Relaxed structures: P21/c SrBiO3(010) on F-43m InP(110)

1 cell of SrBiO3(010) on 2 of InP(110), with [100] along [001]; the film is strained by −0.9% and −1.8% in the plane and +1.1% along its normal. The learned potential PET-MAD placed the film on the substrate, for up to three pairs of terminations. DFT then relaxed up to 6 Å on each side of the interface, with the rest of the substrate held and the rest of the film rigid, and the same atoms of each slab alone.

The interface (16 Bi, 22 In, 48 O, 22 P and 16 Sr atoms), relaxed in r2SCAN+rVV10:
124
Lattice="0 5.886 0 -8.3241 0 0 0 0 60.48" pbc="T T F"
P -6.245 4.235 7.07
P -2.083 4.235 7.07
In -4.165 5.468 7.731
In -0.003 5.468 7.731
In -6.24 2.93 9.29
In -2.079 2.93 9.29
P -8.322 1.466 9.39
P -4.16 1.466 9.39
P -6.242 4.383 11.424
P -2.08 4.383 11.424
In -8.322 5.865 11.484
In -4.16 5.865 11.484
P -4.162 1.472 13.53
P 0 1.472 13.53
In -6.243 2.943 13.53
In -2.081 2.943 13.53
In -4.162 0 15.611
In 0 0 15.611
P -6.243 4.415 15.611
P -2.081 4.415 15.611
P -4.162 1.472 17.692
P 0 1.472 17.692
In -6.243 2.943 17.692
In -2.081 2.943 17.692
In -4.162 0 19.773
In 0 0 19.773
P -6.243 4.415 19.773
P -2.081 4.415 19.773
P -4.162 1.472 21.854
P 0 1.472 21.854
In -6.243 2.943 21.854
In -2.081 2.943 21.854
P -6.235 4.416 23.929
In -4.158 5.881 23.921
In 0 5.864 23.913
P -2.084 4.394 23.973
P -8.286 1.492 25.955
P -4.192 1.475 25.992
In -6.238 2.997 26.044
In -2.077 2.879 26.052
In -8.24 5.831 27.927
In -4.218 5.765 27.945
P -2.042 4.429 28.085
P -6.276 4.247 28.244
O -1.966 3.812 29.572
O -4.023 0.695 29.852
O -0.03 0.754 29.873
Bi -4.159 2.749 30.694
Bi -8.163 2.706 30.794
Sr -6.148 5.755 30.95
Sr -2.021 5.814 31.206
O -6.165 2.243 31.336
O -4.459 4.513 32.255
O -7.862 4.635 32.297
O -3.4 1.775 32.401
O -0.396 1.699 32.659
Sr -6.174 3.053 33.686
O -1.921 5.235 33.701
Bi -4.069 5.852 33.928
Bi -8.267 5.874 33.959
O -6.281 0.611 34.13
Sr -2.03 2.822 34.266
O -7.797 4.223 35.147
O -4.554 4.081 35.286
O -0.395 1.136 35.727
O -3.64 1.276 35.872
Sr -6.143 5.847 36.723
O -2.088 3.604 36.783
Bi -8.232 2.985 37.056
Bi -4.068 2.986 37.055
O -6.049 2.371 37.329
Sr -1.995 0.124 37.384
O -4.501 4.694 38.237
O -7.746 4.834 38.378
O -3.579 1.895 38.825
O -0.337 1.751 38.964
Sr -6.154 3.07 39.818
O -1.888 5.314 39.874
Bi -8.231 0.043 40.148
Bi -4.067 0.045 40.148
O -6.25 0.662 40.418
Sr -1.978 2.906 40.478
O -7.797 4.223 41.335
O -4.554 4.081 41.474
O -0.395 1.136 41.915
O -3.64 1.276 42.06
Sr -6.143 5.847 42.91
O -2.088 3.604 42.97
Bi -8.232 2.985 43.243
Bi -4.068 2.986 43.242
O -6.049 2.371 43.516
Sr -1.995 0.124 43.572
O -4.501 4.694 44.425
O -7.746 4.834 44.566
O -3.579 1.895 45.013
O -0.337 1.751 45.151
Sr -6.154 3.07 46.006
O -1.888 5.314 46.062
Bi -8.231 0.043 46.336
Bi -4.067 0.045 46.335
O -6.25 0.662 46.605
Sr -1.978 2.906 46.666
O -7.797 4.223 47.522
O -4.554 4.081 47.662
O -0.395 1.136 48.103
O -3.64 1.276 48.248
Sr -6.058 0.02 49.074
O -2.065 3.673 49.1
Bi -8.213 2.99 49.4
Bi -4.029 3.018 49.447
O -6.028 2.445 49.731
Sr -2.03 0.166 49.772
O -7.791 4.918 50.476
O -4.404 4.84 50.637
O -3.481 1.904 51.079
O -0.214 1.657 51.45
O -1.891 5.364 52.247
Sr -6.098 2.809 52.312
Bi -8.146 5.669 52.343
Bi -4.099 5.638 52.66
O -6.244 0.416 52.818
Sr -1.976 2.907 52.77
O -4.168 3.754 53.424
O -8.045 3.92 53.351

The strained slab of P21/c SrBiO3(010) alone (16 Bi, 48 O and 16 Sr atoms), relaxed in r2SCAN+rVV10:
80
Lattice="0 5.886 0 -8.3241 0 0 0 0 38.4" pbc="T T F"
O -0.011 0.804 7.467
O -3.874 0.97 7.544
O -2.075 3.362 8.108
Sr -6.139 5.832 8.114
Bi -8.251 2.688 8.232
Bi -3.981 2.714 8.55
Sr -1.928 5.751 8.607
O -6.053 2.367 8.677
O -4.392 4.572 9.437
O -7.645 4.833 9.816
O -0.244 1.882 10.248
O -3.618 1.944 10.409
Sr -6.183 3.1 11.118
O -1.866 5.366 11.168
Bi -4.051 0.038 11.502
Bi -8.184 0.061 11.452
O -6.225 0.728 11.8
Sr -1.892 2.948 11.816
O -7.792 4.207 12.652
O -4.548 4.066 12.792
O -0.39 1.121 13.232
O -3.634 1.261 13.378
Sr -6.138 5.832 14.228
O -2.082 3.589 14.288
Bi -8.226 2.969 14.561
Bi -4.063 2.971 14.56
O -6.043 2.356 14.834
Sr -1.99 0.109 14.889
O -4.496 4.679 15.742
O -7.741 4.819 15.883
O -3.573 1.88 16.331
O -0.332 1.736 16.469
Sr -6.149 3.055 17.323
O -1.883 5.299 17.38
Bi -8.225 0.028 17.653
Bi -4.062 0.03 17.653
O -6.245 0.647 17.923
Sr -1.973 2.891 17.983
O -7.792 4.207 18.84
O -4.548 4.066 18.979
O -0.39 1.121 19.42
O -3.634 1.261 19.565
Sr -6.138 5.832 20.416
O -2.082 3.589 20.475
Bi -8.226 2.969 20.748
Bi -4.063 2.971 20.748
O -6.043 2.356 21.022
Sr -1.99 0.109 21.077
O -4.496 4.679 21.93
O -7.741 4.819 22.071
O -3.573 1.88 22.518
O -0.332 1.736 22.656
Sr -6.149 3.055 23.511
O -1.883 5.299 23.567
Bi -8.225 0.028 23.841
Bi -4.062 0.03 23.84
O -6.245 0.647 24.111
Sr -1.973 2.891 24.171
O -7.792 4.207 25.028
O -4.548 4.066 25.167
O -0.39 1.121 25.608
O -3.634 1.261 25.753
Sr -6.053 0.005 26.579
O -2.059 3.658 26.605
Bi -8.207 2.975 26.905
Bi -4.023 3.003 26.952
O -6.023 2.43 27.236
Sr -2.024 0.151 27.277
O -7.786 4.903 27.981
O -4.399 4.825 28.143
O -3.476 1.889 28.584
O -0.209 1.642 28.955
Sr -6.092 2.794 29.817
O -1.886 5.349 29.752
Bi -8.141 5.654 29.848
Bi -4.093 5.623 30.166
O -6.239 0.401 30.323
Sr -1.971 2.892 30.275
O -4.162 3.739 30.929
O -8.04 3.905 30.856

The interface (16 Bi, 22 In, 48 O, 22 P and 16 Sr atoms), relaxed in r2SCAN+rVV10:
124
Lattice="0 5.886 0 -8.3241 0 0 0 0 60.48" pbc="T T F"
P -6.245 4.235 6.858
P -2.083 4.235 6.858
In -4.165 5.468 7.519
In -0.003 5.468 7.519
In -6.24 2.93 9.079
In -2.079 2.93 9.079
P -8.322 1.466 9.178
P -4.16 1.466 9.178
P -6.242 4.383 11.212
P -2.08 4.383 11.212
In -8.322 5.865 11.272
In -4.16 5.865 11.272
P -4.162 1.472 13.319
P 0 1.472 13.319
In -6.243 2.943 13.319
In -2.081 2.943 13.319
In -4.162 0 15.4
In 0 0 15.4
P -6.243 4.415 15.4
P -2.081 4.415 15.4
P -4.162 1.472 17.481
P 0 1.472 17.481
In -6.243 2.943 17.481
In -2.081 2.943 17.481
In -4.162 0 19.562
In 0 0 19.562
P -6.243 4.415 19.562
P -2.081 4.415 19.562
P -4.162 1.472 21.643
P 0 1.472 21.643
In -6.243 2.943 21.643
In -2.081 2.943 21.643
In -8.292 0.007 23.734
P -2.076 4.455 23.687
In -4.202 5.848 23.684
P -6.255 4.353 23.792
P -4.161 1.521 25.716
P -0.019 1.497 25.806
In -2.056 3.005 25.757
In -6.258 2.973 26
In -3.589 5.859 27.546
In -0.252 0.021 27.855
P -2.024 4.057 28.047
P -6.55 4.419 28.146
O -5.22 5.116 28.643
O -7.023 3.574 29.339
O -0.52 0.527 29.854
Bi -6.69 1.224 30.509
Bi -2.615 1.217 30.552
O -4.627 1.722 31.131
Sr -4.737 4.09 31.081
Sr -0.459 4.211 31.14
O -2.801 5.371 31.663
O -6.507 5.466 31.77
O -7.272 2.368 32.132
O -2.014 2.41 32.133
O -0.559 5.152 33.436
Sr -4.779 1.267 33.55
O -4.65 3.715 33.721
Bi -6.856 4.295 33.83
Bi -2.533 4.329 33.919
Sr -0.475 1.51 34.083
O -6.354 0.067 35.04
O -3.11 0.208 35.179
O -7.275 3.153 35.62
O -2.196 3.013 35.765
Sr -4.7 4.328 36.615
O -0.644 0.685 36.675
Bi -6.788 1.304 36.948
Bi -2.625 1.303 36.947
O -4.605 1.918 37.221
Sr -0.551 4.165 37.277
O -3.058 5.481 38.129
O -6.303 5.341 38.27
O -2.135 2.394 38.718
O -7.218 2.538 38.856
Sr -4.71 1.219 39.71
O -0.445 4.861 39.767
Bi -6.787 4.246 40.04
Bi -2.624 4.244 40.04
O -4.807 3.627 40.31
Sr -0.535 1.383 40.37
O -6.354 0.067 41.227
O -3.11 0.208 41.366
O -7.275 3.153 41.807
O -2.196 3.013 41.953
Sr -4.7 4.328 42.803
O -0.644 0.685 42.863
Bi -6.788 1.304 43.136
Bi -2.625 1.303 43.135
O -4.605 1.918 43.409
Sr -0.551 4.165 43.465
O -3.058 5.481 44.317
O -6.303 5.341 44.458
O -2.135 2.394 44.906
O -7.218 2.538 45.044
Sr -4.71 1.219 45.898
O -0.445 4.861 45.955
Bi -6.787 4.246 46.228
Bi -2.624 4.244 46.228
O -4.807 3.627 46.498
Sr -0.535 1.383 46.558
O -6.354 0.067 47.415
O -3.11 0.208 47.554
O -7.275 3.153 47.995
O -2.196 3.013 48.14
O -0.591 0.657 48.916
Sr -4.647 4.22 49.121
Bi -6.78 1.183 49.311
Bi -2.56 1.278 49.289
O -4.573 1.701 49.649
Sr -0.562 4.176 49.617
O -6.644 5.084 50.378
O -2.759 5.341 50.351
O -2.013 2.422 50.956
O -4.58 3.964 51.741
O -6.928 2.378 52.139
O -0.553 4.817 52.136
Sr -4.449 1.598 52.249
Bi -2.617 4.391 52.327
Bi -6.655 4.406 52.396
Sr -0.846 1.426 52.873
O -2.909 0.18 53.35
O -2.623 2.871 53.622

The strained slab of P21/c SrBiO3(010) alone (16 Bi, 48 O and 16 Sr atoms), relaxed in r2SCAN+rVV10:
80
Lattice="0 5.886 0 -8.3241 0 0 0 0 38.4" pbc="T T F"
O -6.729 5.838 7.16
O -7.012 3.142 7.431
Sr -4.947 4.397 7.911
Bi -2.426 1.483 8.406
Bi -6.711 1.467 8.452
O -4.645 1.893 8.637
Sr -0.218 4.565 8.562
O -2.716 5.342 8.67
O -0.353 1.049 9.048
O -6.125 5.402 9.829
O -2.413 2.176 10.411
O -6.847 2.434 10.427
O -0.349 4.668 11.148
Sr -4.658 1.257 11.168
Bi -6.656 4.246 11.503
Bi -2.555 4.156 11.486
Sr -0.411 1.307 11.668
O -4.683 3.618 11.873
O -6.288 0.091 12.65
O -3.044 0.233 12.79
O -7.21 3.178 13.23
O -2.13 3.038 13.376
Sr -4.634 4.353 14.226
O -0.578 0.71 14.286
Bi -6.722 1.329 14.559
Bi -2.559 1.328 14.558
O -4.539 1.943 14.832
Sr -0.486 4.19 14.888
O -2.992 5.505 15.74
O -6.237 5.366 15.881
O -2.069 2.419 16.329
O -7.152 2.563 16.467
Sr -4.645 1.244 17.321
O -0.379 4.885 17.378
Bi -6.721 4.271 17.651
Bi -2.558 4.268 17.651
O -4.741 3.652 17.921
Sr -0.469 1.408 17.981
O -6.288 0.091 18.838
O -3.044 0.233 18.977
O -7.21 3.178 19.418
O -2.13 3.038 19.563
Sr -4.634 4.353 20.414
O -0.578 0.71 20.474
Bi -6.722 1.329 20.747
Bi -2.559 1.328 20.746
O -4.539 1.943 21.02
Sr -0.486 4.19 21.075
O -2.992 5.505 21.928
O -6.237 5.366 22.069
O -2.069 2.419 22.516
O -7.152 2.563 22.654
Sr -4.645 1.244 23.509
O -0.379 4.885 23.565
Bi -6.721 4.271 23.839
Bi -2.558 4.268 23.839
O -4.741 3.652 24.109
Sr -0.469 1.408 24.169
O -6.288 0.091 25.026
O -3.044 0.233 25.165
O -7.21 3.178 25.606
O -2.13 3.038 25.751
O -0.525 0.682 26.527
Sr -4.581 4.245 26.732
Bi -6.714 1.208 26.922
Bi -2.494 1.303 26.9
Sr -0.496 4.201 27.228
O -4.508 1.726 27.26
O -6.579 5.108 27.989
O -2.693 5.366 27.962
O -1.947 2.447 28.567
O -4.514 3.989 29.352
O -6.863 2.403 29.75
O -0.488 4.842 29.747
Sr -4.383 1.623 29.86
Bi -2.551 4.416 29.938
Bi -6.589 4.431 30.007
Sr -0.78 1.451 30.484
O -2.843 0.205 30.961
O -2.557 2.895 31.233
